Relaxed structures from a DFT study of interstitial H in a stack of orthorhombic Hf0.5Zr0.5O2 between TiN(111) electrodes

They can include metastable forms and reference structures, such as a clean host or a free molecule. Learned potentials proposed many of the starting structures, and made any amorphous part.

A periodic cell (HHf36N60O144Ti80Zr36, net moment 0.3 μB), relaxed in r2SCAN:
357
Lattice="15.1531 0 0 0 10.5307 0 -2.4378 1.1262 24.9902" pbc="T T T"
Ti 8.751 0.131 0
Ti 11.78 0.063 -0.001
Ti 1.102 2.735 0.036
Ti 10.157 2.745 0.017
Ti 4.087 2.828 0.022
Ti 1.104 8.005 0.039
Ti 4.102 8.092 0.018
Ti 10.24 8.07 -0.002
Ti 2.673 0.149 0.075
Ti 2.664 5.41 0.07
N 10.221 6.279 1.002
N 1.12 1 1.136
N 10.254 1.001 1.088
N 13.259 1.031 1.09
N 4.157 1.058 1.123
N 7.184 1.065 1.052
N 11.726 3.642 1.065
N 14.744 3.647 1.095
N 2.605 3.653 1.14
N 5.649 3.7 1.075
N 8.694 3.677 1.065
N 1.119 6.268 1.138
N 4.148 6.319 1.124
N 7.178 6.325 1.066
N 13.241 6.277 1.071
N 2.61 8.918 1.146
N 8.696 8.921 1.071
N 11.746 8.896 1.094
N 14.759 8.915 1.121
N 5.658 8.96 1.096
Ti 10.218 4.562 2.242
Ti 8.694 7.168 2.233
Ti 2.628 1.923 2.333
Ti 5.658 1.934 2.267
Ti 8.689 1.911 2.273
Ti 11.742 1.91 2.272
Ti 14.749 1.896 2.31
Ti 1.122 4.529 2.325
Ti 7.184 4.535 2.258
Ti 13.249 4.516 2.274
Ti 4.145 4.551 2.329
Ti 2.625 7.181 2.343
Ti 5.662 7.203 2.265
Ti 11.736 7.172 2.265
Ti 14.749 7.151 2.321
Ti 1.108 9.799 2.325
Ti 4.159 9.815 2.327
Ti 7.184 9.808 2.27
Ti 10.219 9.814 2.304
Ti 13.251 9.775 2.293
N 5.667 0.174 3.518
N 8.71 0.159 3.507
N 7.188 2.794 3.502
N 10.218 2.785 3.508
N 13.238 2.778 3.534
N 5.664 5.434 3.515
N 8.708 5.424 3.489
N 11.725 5.412 3.506
N 10.22 8.042 3.508
N 13.233 8.038 3.547
N 7.193 8.056 3.504
N 11.734 10.676 3.529
N 1.11 2.776 3.569
N 4.142 2.786 3.557
N 2.624 5.41 3.576
N 14.749 5.408 3.555
N 1.109 8.039 3.575
N 4.143 8.046 3.559
N 2.627 10.672 3.568
N 14.752 10.673 3.558
Ti 7.199 1.003 4.715
Ti 8.718 3.677 4.718
Ti 7.181 6.291 4.706
Ti 10.217 6.319 4.75
Ti 8.709 8.935 4.73
Ti 1.125 1.017 4.818
Ti 4.141 1.023 4.785
Ti 10.219 1.044 4.763
Ti 13.219 0.992 4.78
Ti 5.664 3.647 4.756
Ti -0.412 3.658 4.768
Ti 2.637 3.677 4.831
Ti 11.713 3.664 4.771
Ti 1.132 6.281 4.835
Ti 4.135 6.275 4.814
Ti 13.207 6.264 4.779
Ti -0.405 8.916 4.794
Ti 2.627 8.928 4.834
Ti 5.674 8.921 4.76
Ti 11.714 8.922 4.795
N 5.713 1.916 5.936
N 8.719 1.902 5.934
N 10.218 4.523 5.938
N 7.203 4.554 5.873
N 5.673 7.182 5.944
N 8.707 7.166 5.935
N 7.193 9.846 5.914
N 10.205 9.794 5.946
N -0.416 1.88 5.981
N 2.651 1.862 6.009
N 11.724 1.923 5.952
N 1.113 4.531 6.009
N 4.165 4.523 6.005
N 13.189 4.57 5.985
N 2.634 7.128 6.009
N -0.431 7.153 5.998
N 11.717 7.191 5.973
N 1.102 9.786 5.985
N 4.166 9.788 5.966
N 13.185 9.83 6.008
Ti 7.244 2.841 7.01
Ti 13.254 2.826 7.041
Ti 5.749 5.405 7.006
Ti 8.691 5.377 7.047
Ti 7.202 8.097 6.992
Ti 5.655 10.713 7.025
Ti 1.105 2.776 7.123
Ti 4.223 2.777 7.124
Ti 10.24 2.752 7.138
Ti -0.434 5.378 7.085
Ti 11.641 5.47 7.086
Ti 10.225 8.034 7.135
Ti 4.197 8.057 7.134
Ti 13.236 8.097 7.084
Ti -0.437 10.649 7.078
Ti 8.709 10.666 7.067
Ti 11.634 10.756 7.11
Ti 2.646 5.331 7.234
Ti 1.09 8.028 7.169
Ti 2.656 10.573 7.183
O 5.834 8.998 8.141
O 5.869 3.643 8.2
O 7.178 6.337 8.174
O 1.156 1.095 8.361
O -0.576 3.48 8.405
O 8.721 3.636 8.435
O 1.069 6.318 8.418
O 4.277 0.931 8.47
O 9.95 1.044 8.495
O 9.972 6.286 8.459
O -0.619 8.729 8.499
O 8.72 8.842 8.467
Zr 2.745 2.211 9.483
Zr 10.454 4.536 9.604
Zr 2.662 7.434 9.572
Zr 10.477 9.828 9.628
Zr 0.768 9.924 9.56
Zr 8.113 1.886 9.73
Zr 0.569 4.681 9.669
Zr 13.087 1.881 9.766
Zr 5.016 4.493 9.821
Zr 8.126 7.149 9.77
Zr 4.846 9.647 9.788
Zr 13.121 7.293 9.879
O 6.67 0.627 10.619
O 6.692 3.204 10.738
O 11.776 3.297 10.731
O 6.669 5.871 10.709
O 6.626 8.467 10.712
O -0.803 10.974 10.723
O 11.74 5.94 10.796
O 11.751 8.591 10.751
O 11.745 0.693 10.877
O 1.542 3.29 10.872
O 1.787 0.709 10.979
O -0.833 5.796 11.031
O 1.734 5.945 11.043
O 1.403 8.543 10.987
O 9.18 0.551 11.1
O 4.067 2.976 11.078
O 9.239 3.184 11.103
O 9.191 5.824 11.079
O -0.923 3.122 11.178
O 9.195 8.431 11.171
O 3.96 8.202 11.276
O 4.393 5.471 11.634
O -1.076 8.308 11.58
O 4.372 10.755 11.573
Hf 7.741 9.784 11.943
Hf 5.542 1.835 11.998
Hf 7.781 4.512 11.975
Hf 12.918 4.49 12.029
Hf 5.527 7.118 12.032
Hf 0.489 1.852 12.053
Hf 10.562 1.898 12.11
Hf 10.625 7.198 12.075
Hf 2.735 4.484 12.169
Hf 0.473 7.12 12.219
Hf 2.713 9.743 12.171
Hf 13.048 9.969 12.206
O 6.873 0.695 13.244
O -1.01 1.053 13.186
O 6.457 3.341 13.262
O 11.596 3.289 13.278
O 11.925 5.913 13.313
O 6.904 5.965 13.277
O 6.451 8.607 13.262
O 11.58 8.581 13.301
O 11.737 0.626 13.389
O 1.404 3.225 13.383
O 1.692 0.658 13.463
O 1.803 5.872 13.493
O 1.405 8.521 13.479
O 8.881 4.018 13.728
O 8.833 9.284 13.744
O 9.465 1.399 13.814
O 9.554 6.666 13.8
O 4.507 1.434 13.906
O -1.192 3.91 13.851
O 3.762 3.983 13.927
O -0.613 6.556 13.912
O 4.535 6.717 13.947
O 3.749 9.289 13.958
O -1.291 9.291 14.106
Zr 7.816 2.275 14.581
Zr 5.458 4.902 14.57
Zr 10.538 4.85 14.587
Zr 7.839 7.526 14.564
Zr 12.885 7.501 14.646
Zr 10.467 10.103 14.627
Zr 5.458 10.162 14.577
Zr 2.8 2.203 14.695
Zr 13.032 2.175 14.675
Zr 0.425 4.844 14.735
Zr 2.812 7.487 14.726
Zr 0.413 10.171 14.798
H -0.081 1.693 15.086
O 11.529 3.465 15.844
O 6.478 8.767 15.846
O 11.923 0.829 15.917
O 6.864 0.871 15.853
O 6.475 3.521 15.854
O 6.864 6.128 15.861
O 11.871 6.107 15.893
O 11.484 8.73 15.894
O 1.891 0.818 16.033
O 1.435 3.497 15.986
O 1.761 6.144 16.007
O 1.398 8.766 16.014
O 8.864 8.105 16.344
O 3.816 2.817 16.44
O 8.873 2.838 16.355
O 4.44 5.439 16.371
O 9.495 5.441 16.366
O 4.495 10.677 16.413
O 9.49 10.723 16.404
O -0.618 5.41 16.479
O -1.299 8.008 16.51
O 3.805 8.083 16.462
O -1.349 2.793 16.575
O -0.572 10.611 16.624
Hf 5.485 1.908 17.112
Hf 10.532 1.911 17.129
Hf 7.83 4.537 17.138
Hf 5.493 7.17 17.102
Hf 10.504 7.171 17.132
Hf 7.811 9.809 17.14
Hf 0.403 1.881 17.173
Hf 2.794 4.549 17.213
Hf 12.832 4.545 17.182
Hf 2.807 9.805 17.227
Hf 12.835 9.769 17.194
Hf 0.402 7.167 17.269
O 6.487 3.249 18.406
O 11.47 3.295 18.434
O 6.813 5.893 18.426
O 6.473 8.521 18.416
O 11.476 8.542 18.446
O 6.823 11.164 18.444
O 1.408 3.21 18.532
O 1.736 5.835 18.514
O 11.835 5.925 18.452
O 1.746 11.114 18.514
O 11.845 11.177 18.459
O 1.428 8.477 18.568
O 4.431 1.369 18.812
O 4.427 6.628 18.785
O 9.472 1.405 18.886
O 3.802 3.971 18.918
O 8.81 4.014 18.941
O 9.449 6.64 18.864
O 8.814 9.28 18.904
O -0.615 1.385 19.013
O -1.321 4.037 18.968
O -0.622 6.632 19.026
O 3.807 9.239 18.958
O -1.311 9.269 18.975
Zr 2.824 2.177 19.741
Zr 7.825 2.233 19.736
Zr 12.863 2.256 19.705
Zr 5.44 4.87 19.662
Zr 10.466 4.898 19.706
Zr 7.817 7.484 19.705
Zr 12.845 7.52 19.729
Zr 5.431 10.16 19.686
Zr 10.458 10.165 19.709
Zr 0.364 4.819 19.779
Zr 2.864 7.432 19.771
Zr 0.369 10.106 19.762
O 6.408 3.547 21.001
O 1.694 6.205 21.049
O 1.691 11.478 21.037
O 11.393 3.544 21.064
O 4.191 5.751 21.118
O 6.752 6.148 21.093
O 11.864 6.171 21.069
O 6.397 8.786 21.063
O 11.416 8.818 21.064
O 6.727 11.43 21.101
O 11.891 11.446 21.081
O 1.391 3.58 21.206
O 1.373 8.847 21.212
O 4.185 11.001 21.156
O 8.896 8.196 21.34
O -1.285 2.962 21.42
O 3.838 3.063 21.416
O 9.384 5.619 21.388
O -1.287 8.218 21.436
O 9.403 10.909 21.371
O 8.829 2.923 21.479
O -0.725 5.511 21.494
O 3.824 8.301 21.451
O -0.714 10.777 21.489
Hf 7.871 9.801 22.117
Hf 0.263 1.93 22.166
Hf 5.309 1.991 22.212
Hf 7.856 4.608 22.168
Hf 2.833 4.716 22.217
Hf 0.26 7.185 22.179
Hf 5.33 7.216 22.217
Hf 2.804 9.948 22.208
Hf 10.476 2.005 22.261
Hf 12.78 4.631 22.273
Hf 10.451 7.258 22.276
Hf 12.796 9.888 22.26
O 12.202 3.027 23.626
O 11.071 5.645 23.593
O 4.619 5.673 23.613
O 12.222 8.299 23.631
O 10.986 10.933 23.617
O 6.346 3.035 23.66
O 1.639 5.73 23.667
O 1.637 11.008 23.658
O 4.756 11.06 23.661
O 0.215 3.034 23.849
O 7.775 10.985 23.772
O 0.226 8.309 23.854
Ti 10.787 3.913 24.917
Ti 4.739 3.997 24.916
Ti 9.319 6.484 24.919
Ti 6.203 6.56 24.924
Ti 10.848 9.182 24.938
Ti 4.695 9.267 24.919
Ti 3.22 1.28 24.984
Ti 12.333 1.276 24.962
Ti 12.349 6.549 24.952
Ti 3.233 6.575 24.967

A periodic cell (HHf36N60O144Ti80Zr36, net moment 1.7 μB), relaxed in r2SCAN:
357
Lattice="15.1531 0 0 0 10.5307 0 -2.4378 1.1262 24.9902" pbc="T T T"
Ti 5.635 0.142 0.004
Ti 8.723 0.123 0.011
Ti 11.758 0.06 0.004
Ti 1.08 2.722 0.041
Ti 10.137 2.738 0.022
Ti 4.07 2.816 0.025
Ti 1.081 7.996 0.042
Ti 4.084 8.083 0.022
Ti 10.213 8.062 0
Ti 2.654 0.137 0.079
Ti 2.644 5.397 0.074
N 10.196 6.27 1.004
N 1.101 0.989 1.142
N 4.133 1.046 1.131
N 10.229 0.995 1.094
N 13.236 1.028 1.093
N 7.158 1.058 1.063
N 2.585 3.642 1.145
N 11.705 3.638 1.07
N 14.726 3.641 1.099
N 5.624 3.693 1.086
N 8.671 3.667 1.069
N 1.101 6.258 1.143
N 4.122 6.308 1.132
N 7.152 6.318 1.075
N 13.22 6.271 1.072
N 8.67 8.911 1.08
N 11.719 8.888 1.096
N 14.738 8.906 1.123
N 5.634 8.95 1.108
N 2.59 8.905 1.153
Ti 10.19 4.552 2.244
Ti 8.67 7.161 2.243
Ti 2.606 1.914 2.338
Ti 5.633 1.924 2.277
Ti 8.665 1.904 2.281
Ti 11.719 1.902 2.276
Ti 14.728 1.889 2.312
Ti 1.104 4.522 2.337
Ti 4.122 4.543 2.343
Ti 7.162 4.526 2.268
Ti 13.226 4.506 2.278
Ti 14.727 7.14 2.318
Ti 2.603 7.168 2.349
Ti 5.636 7.19 2.276
Ti 11.716 7.16 2.269
Ti 1.087 9.79 2.328
Ti 4.136 9.803 2.338
Ti 7.158 9.797 2.283
Ti 10.191 9.804 2.306
Ti 13.227 9.768 2.292
N 5.641 0.16 3.53
N 7.161 2.784 3.511
N 10.193 2.777 3.513
N 13.215 2.77 3.535
N 5.636 5.423 3.529
N 8.681 5.415 3.498
N 11.703 5.404 3.51
N 7.163 8.046 3.518
N 10.194 8.031 3.513
N 13.212 8.025 3.543
N 8.684 10.678 3.513
N 11.708 10.667 3.528
N 1.089 2.767 3.578
N 4.116 2.777 3.569
N 2.603 5.394 3.593
N 14.729 5.393 3.56
N 1.09 8.022 3.579
N 4.117 8.033 3.572
N 2.603 10.658 3.578
N 14.732 10.664 3.558
Ti 7.173 0.992 4.718
Ti 8.693 3.667 4.725
Ti 7.148 6.276 4.715
Ti 8.684 8.921 4.74
Ti 1.1 1.01 4.815
Ti 4.112 1.014 4.791
Ti 10.193 1.033 4.766
Ti 13.199 0.982 4.777
Ti -0.437 3.638 4.778
Ti 5.64 3.638 4.767
Ti 11.686 3.658 4.769
Ti 1.1 6.266 4.836
Ti 4.099 6.273 4.841
Ti 10.188 6.307 4.755
Ti 13.198 6.253 4.783
Ti -0.427 8.905 4.779
Ti 5.64 8.9 4.784
Ti 11.689 8.914 4.787
Ti 2.607 3.654 4.858
Ti 2.609 8.918 4.851
N 5.683 1.905 5.943
N 8.697 1.888 5.939
N 7.177 4.543 5.881
N 10.194 4.514 5.945
N 8.687 7.152 5.945
N 7.167 9.836 5.924
N 10.184 9.781 5.949
N -0.438 1.867 5.983
N 2.617 1.857 6.008
N 11.696 1.914 5.951
N 1.081 4.509 6.044
N 4.132 4.511 6.034
N 13.168 4.559 5.993
N -0.442 7.134 5.994
N 2.615 7.108 6.031
N 5.635 7.178 5.968
N 11.686 7.173 5.962
N 1.076 9.754 6.013
N 4.135 9.773 5.992
N 13.163 9.821 5.989
Ti 7.222 2.82 7.009
Ti 13.225 2.808 7.023
Ti 5.717 5.407 7.019
Ti 7.184 8.075 6.994
Ti 13.217 8.08 7.035
Ti 5.618 10.705 7.023
Ti 4.183 2.749 7.141
Ti 10.217 2.747 7.145
Ti -0.461 5.366 7.12
Ti 8.661 5.362 7.053
Ti 11.625 5.462 7.093
Ti -0.458 10.629 7.059
Ti 8.688 10.651 7.074
Ti 11.611 10.739 7.102
Ti 1.076 2.735 7.16
Ti 1.083 7.948 7.151
Ti 4.151 8.047 7.208
Ti 10.213 8.03 7.151
Ti 2.621 10.604 7.166
Ti 2.61 5.347 7.282
O 5.841 3.629 8.184
O 7.147 6.314 8.205
O 5.845 9.012 8.156
O 1.111 0.998 8.424
O -0.638 3.436 8.43
O 8.698 3.62 8.443
O -0.578 8.763 8.361
O 4.258 0.899 8.504
O 9.959 1.033 8.487
O 1.013 6.323 8.499
O 9.94 6.275 8.462
O 8.702 8.838 8.471
Zr 2.739 2.177 9.499
Zr 10.451 4.551 9.634
Zr 10.484 9.839 9.645
Zr 8.141 1.875 9.722
Zr 8.16 7.14 9.746
Zr 0.563 9.83 9.696
Zr 13.096 2.019 9.75
Zr 5.083 4.473 9.826
Zr 0.458 4.653 9.758
Zr 2.848 7.094 9.762
Zr 13.04 7.264 9.811
Zr 4.988 9.652 9.84
O 6.668 0.588 10.618
O -0.803 0.591 10.668
O 6.72 3.172 10.744
O 6.672 8.446 10.713
O 11.761 0.752 10.838
O 11.826 3.365 10.75
O 6.633 5.814 10.76
O 11.66 5.996 10.776
O 11.797 8.638 10.801
O 1.586 3.27 10.875
O 1.622 8.524 10.857
O 1.771 0.612 10.966
O -0.961 5.876 10.995
O -0.854 8.522 11.036
O 9.193 0.565 11.111
O 4.107 3.077 11.108
O 9.267 3.195 11.099
O 9.166 5.841 11.107
O 1.535 5.925 11.14
O 9.229 8.453 11.145
O -0.851 3.217 11.201
O 4.066 8.34 11.238
O 4.111 5.769 11.252
O 4.298 10.855 11.477
Hf 5.549 1.832 12.009
Hf 7.813 4.493 12.008
Hf 5.551 7.105 12.034
Hf 7.788 9.781 11.965
Hf 0.525 1.817 12.069
Hf 10.598 1.931 12.118
Hf 12.948 4.509 12.139
Hf 10.62 7.224 12.094
Hf 13.06 9.957 12.129
Hf 2.715 4.514 12.178
Hf 0.336 7.267 12.221
Hf 2.738 9.755 12.262
O 6.882 0.69 13.24
O -0.945 0.959 13.166
O 11.509 3.388 13.247
O 6.478 3.325 13.271
O 6.9 5.951 13.285
O 11.927 5.973 13.313
O 6.489 8.589 13.259
O 11.638 8.637 13.297
O 11.79 0.639 13.37
O 1.431 3.205 13.38
O 1.605 8.372 13.358
O 1.684 0.631 13.481
O -0.939 8.911 13.536
O 1.824 5.81 13.554
O 8.874 9.29 13.737
O 9.49 1.41 13.805
O 3.836 3.981 13.829
O 8.869 4.038 13.768
O -0.673 6.399 13.78
O 4.52 6.648 13.813
O 9.56 6.681 13.802
O 4.505 1.413 13.874
O -1.191 3.8 13.87
O 3.828 9.279 13.963
Zr 7.848 2.283 14.596
Zr 5.482 4.886 14.6
Zr 10.581 4.851 14.6
Zr 7.867 7.529 14.586
Zr 12.915 7.564 14.62
Zr 10.495 10.134 14.645
Zr 5.494 10.171 14.614
Zr 2.807 2.179 14.693
Zr 0.414 4.808 14.71
Zr 2.839 7.43 14.722
Zr 13.121 1.97 14.752
Zr 0.188 10.214 14.892
H -0.121 1.606 15.188
O 6.87 0.899 15.861
O 6.501 3.54 15.871
O 11.546 3.484 15.87
O 11.916 6.125 15.876
O 6.87 6.152 15.87
O 1.436 8.729 15.943
O 11.507 8.726 15.865
O 6.51 8.786 15.86
O 1.904 0.835 16.021
O 11.809 0.862 15.979
O 1.453 3.485 15.981
O 1.779 6.127 16.02
O 4.432 5.482 16.331
O -1.176 8.135 16.335
O 8.89 8.12 16.346
O 3.854 2.851 16.404
O 8.877 2.863 16.362
O 9.516 5.464 16.374
O 3.853 8.104 16.436
O 4.504 10.71 16.419
O 9.468 10.753 16.398
O -0.611 5.442 16.45
O -1.323 2.739 16.667
O -0.32 10.553 16.983
Hf 5.505 1.932 17.127
Hf 5.514 7.199 17.122
Hf 10.551 7.194 17.115
Hf 12.907 9.873 17.123
Hf 0.472 1.906 17.245
Hf 10.524 1.972 17.16
Hf 12.859 4.543 17.166
Hf 2.803 4.561 17.208
Hf 7.86 4.565 17.153
Hf 0.449 7.196 17.226
Hf 2.784 9.807 17.174
Hf 7.842 9.825 17.161
O 6.522 3.269 18.417
O 6.839 5.909 18.439
O 11.873 5.958 18.431
O 6.504 8.531 18.433
O 11.513 8.592 18.397
O 1.457 3.269 18.544
O 11.486 3.343 18.453
O 1.769 5.878 18.512
O 1.456 8.52 18.526
O 1.864 11.176 18.542
O 6.853 11.176 18.451
O 11.911 11.242 18.475
O 4.497 1.415 18.848
O 4.448 6.641 18.787
O 9.498 1.42 18.906
O 3.845 3.99 18.901
O 8.843 4.03 18.946
O 9.488 6.667 18.864
O 3.836 9.254 18.92
O 8.849 9.297 18.921
O -1.3 4.079 18.984
O -0.598 6.678 18.985
O -1.319 9.291 18.999
O -0.517 1.475 19.143
Zr 7.844 2.248 19.748
Zr 12.883 2.297 19.713
Zr 5.466 4.885 19.672
Zr 10.505 4.93 19.695
Zr 7.858 7.497 19.715
Zr 12.863 7.557 19.7
Zr 0.382 10.151 19.7
Zr 5.441 10.168 19.678
Zr 10.516 10.191 19.688
Zr 2.864 2.195 19.757
Zr 0.389 4.863 19.773
Zr 2.88 7.468 19.752
O 6.433 3.562 21.017
O 1.722 6.232 21.047
O 11.432 8.829 21.043
O 1.726 0.969 21.056
O 11.412 3.557 21.063
O 4.216 5.768 21.124
O 6.774 6.168 21.102
O 11.886 6.184 21.063
O 6.415 8.805 21.075
O 6.749 11.445 21.106
O 11.921 11.459 21.097
O 1.407 3.603 21.207
O 1.381 8.867 21.176
O 4.2 11.011 21.155
O -1.282 2.989 21.449
O 3.868 3.09 21.436
O 9.405 5.637 21.381
O -1.284 8.217 21.443
O 8.913 8.2 21.363
O 3.841 8.328 21.439
O 9.431 10.918 21.366
O 8.849 2.935 21.492
O -0.701 5.537 21.492
O -0.676 10.772 21.506
Hf 0.278 1.949 22.145
Hf 7.899 9.824 22.109
Hf 5.326 1.986 22.211
Hf 7.884 4.632 22.165
Hf 2.849 4.741 22.224
Hf 0.282 7.216 22.164
Hf 5.343 7.235 22.21
Hf 12.83 9.886 22.242
Hf 2.801 9.968 22.198
Hf 10.497 2.014 22.264
Hf 12.798 4.647 22.268
Hf 10.482 7.271 22.275
O 12.185 3.031 23.63
O 11.062 5.647 23.593
O 4.596 5.674 23.621
O 12.196 8.299 23.622
O 10.952 10.946 23.637
O 6.312 3.024 23.685
O 1.625 5.727 23.67
O 1.626 10.998 23.669
O 4.728 11.061 23.666
O 7.747 10.978 23.778
O 0.201 3.012 23.855
O 0.206 8.299 23.86
Ti 10.765 3.91 24.918
Ti 4.716 3.993 24.929
Ti 9.299 6.478 24.923
Ti 6.173 6.552 24.936
Ti 10.826 9.184 24.938
Ti 4.67 9.26 24.934
Ti 12.311 1.269 24.969
Ti 12.325 6.541 24.959
Ti 3.209 6.566 24.974
